Relaxed point defects in Sc3CuGa2 (P-3m1)

Each is one defect in a periodic cell, named by the atoms that it adds and removes. Nearby atoms may have rearranged, and its site needn't be the most stable one. Unless it was free, the lattice is the bulk crystal's, which may come from another functional.

One Sc vacancy (Cu8Ga16Sc23), relaxed in r2SCAN:
47
Lattice="4.6776 8.1018 0 4.6776 -8.1018 0 0 -16.2037 -11.5066" pbc="T T T"
Cu 4.678 -16.204 -11.2
Sc 4.678 -10.802 -10.598
Sc 4.678 -18.972 -10.479
Sc 2.28 -14.82 -10.479
Sc 7.075 -14.82 -10.479
Ga 2.414 -17.511 -9.657
Ga 6.941 -17.511 -9.657
Ga 4.678 -13.59 -9.657
Ga 4.678 -5.401 -9.315
Sc 2.425 -12.103 -8.677
Sc 6.93 -12.103 -8.677
Sc 4.678 -8.201 -8.677
Sc 4.678 -16.204 -8.483
Ga 4.678 -10.802 -7.612
Ga 2.708 -6.538 -7.465
Ga 6.647 -6.538 -7.465
Ga 4.678 -3.127 -7.465
Sc 4.678 -13.535 -6.709
Sc 2.311 -9.436 -6.709
Sc 7.044 -9.436 -6.709
Cu 4.678 -7.657 -5.944
Cu 2.724 -4.273 -5.944
Cu 6.631 -4.273 -5.944
Cu 4.678 0 -5.601
Sc 4.678 -10.802 -4.844
Sc 2.281 -6.785 -4.756
Sc 7.074 -6.785 -4.756
Sc 4.678 -2.634 -4.756
Ga 4.678 -5.401 -4.536
Ga 4.678 -13.488 -3.869
Ga 2.352 -9.46 -3.869
Ga 7.003 -9.46 -3.869
Sc 4.678 -7.993 -2.983
Sc 2.433 -4.106 -2.983
Sc 6.922 -4.106 -2.983
Sc 4.678 0 -2.753
Ga 4.678 5.401 -1.906
Ga 4.678 -2.762 -1.792
Ga 2.285 1.381 -1.792
Ga 7.07 1.381 -1.792
Sc 4.678 -5.401 -0.87
Sc 2.349 -1.344 -0.947
Sc 7.006 -1.344 -0.947
Sc 4.678 2.688 -0.947
Cu 4.678 -8.114 -0.2
Cu 2.328 -4.045 -0.2
Cu 7.027 -4.045 -0.2

One Cu vacancy (Cu7Ga16Sc24), relaxed in r2SCAN:
47
Lattice="4.6776 8.1018 0 4.6776 -8.1018 0 0 -16.2037 -11.5066" pbc="T T T"
Sc 2.311 -14.869 -10.556
Sc 7.044 -14.869 -10.556
Sc 4.678 -10.771 -10.556
Sc 4.678 -18.904 -10.541
Ga 4.678 -21.621 -9.674
Ga 2.325 -17.546 -9.674
Ga 7.03 -17.546 -9.674
Ga 4.678 -13.503 -9.674
Sc 4.678 -8.102 -8.664
Sc 4.678 -16.201 -8.631
Sc 2.341 -12.154 -8.631
Sc 7.014 -12.154 -8.631
Ga 4.678 -10.791 -7.598
Ga 2.348 -6.757 -7.598
Ga 7.007 -6.757 -7.598
Ga 4.678 -2.701 -7.575
Sc 4.678 -13.503 -6.716
Sc 2.333 -9.455 -6.71
Sc 7.022 -9.455 -6.71
Sc 4.678 -5.395 -6.71
Cu 2.339 -12.153 -5.753
Cu 0 -8.102 -5.753
Cu 4.678 -8.102 -5.753
Cu 2.339 -4.051 -5.753
Sc 4.678 -10.809 -4.797
Sc 2.333 -6.748 -4.797
Sc 7.022 -6.748 -4.797
Sc 4.678 -2.701 -4.79
Ga 4.678 -13.503 -3.931
Ga 2.348 -9.447 -3.908
Ga 7.007 -9.447 -3.908
Ga 4.678 -5.412 -3.908
Sc 2.341 -4.05 -2.875
Sc 7.014 -4.05 -2.875
Sc 4.678 -0.003 -2.875
Sc 4.678 -8.102 -2.842
Ga 4.678 -2.701 -1.832
Ga 2.325 1.342 -1.832
Ga 7.03 1.342 -1.832
Ga 4.678 5.417 -1.832
Sc 4.678 -5.433 -0.95
Sc 2.311 -1.335 -0.95
Sc 7.044 -1.335 -0.95
Sc 4.678 2.701 -0.965
Cu 2.339 -4.051 0
Cu 4.678 0 0
Cu 2.339 4.051 0

One Ga vacancy (Cu8Ga15Sc24), relaxed in r2SCAN:
47
Lattice="4.6776 8.1018 0 4.6776 -8.1018 0 0 -16.2037 -11.5066" pbc="T T T"
Cu 4.678 -16.204 -11.318
Sc 4.678 -19.009 -10.555
Sc 2.248 -14.801 -10.555
Sc 7.107 -14.801 -10.555
Sc 4.678 -10.802 -10.476
Ga 2.39 -17.524 -9.669
Ga 6.965 -17.524 -9.669
Ga 4.678 -13.562 -9.669
Sc 2.308 -12.171 -8.676
Sc 7.047 -12.171 -8.676
Sc 4.678 -8.066 -8.676
Sc 4.678 -16.204 -8.57
Ga 2.383 -6.726 -7.655
Ga 6.973 -6.726 -7.655
Ga 4.678 -2.751 -7.655
Ga 4.678 -10.802 -7.573
Sc 4.678 -5.401 -6.757
Sc 4.678 -13.511 -6.718
Sc 2.332 -9.448 -6.718
Sc 7.023 -9.448 -6.718
Cu 2.352 -12.145 -5.802
Cu 7.003 -12.145 -5.802
Cu 4.678 -8.117 -5.802
Cu 4.678 0 -5.558
Sc 4.678 -10.802 -4.751
Sc 2.348 -6.746 -4.828
Sc 7.007 -6.746 -4.828
Sc 4.678 -2.711 -4.828
Ga 4.678 -13.532 -3.925
Ga 2.314 -9.438 -3.925
Ga 7.042 -9.438 -3.925
Ga 4.678 -5.401 -3.923
Sc 4.678 -8.129 -2.901
Sc 2.315 -4.037 -2.901
Sc 7.04 -4.037 -2.901
Sc 4.678 0 -2.835
Ga 4.678 -2.717 -1.862
Ga 2.324 1.359 -1.862
Ga 7.031 1.359 -1.862
Ga 4.678 5.401 -1.735
Sc 2.37 -1.333 -0.954
Sc 6.986 -1.333 -0.954
Sc 4.678 2.665 -0.954
Sc 4.678 -5.401 -0.936
Cu 4.678 -8.186 -0.086
Cu 2.266 -4.009 -0.086
Cu 7.089 -4.009 -0.086
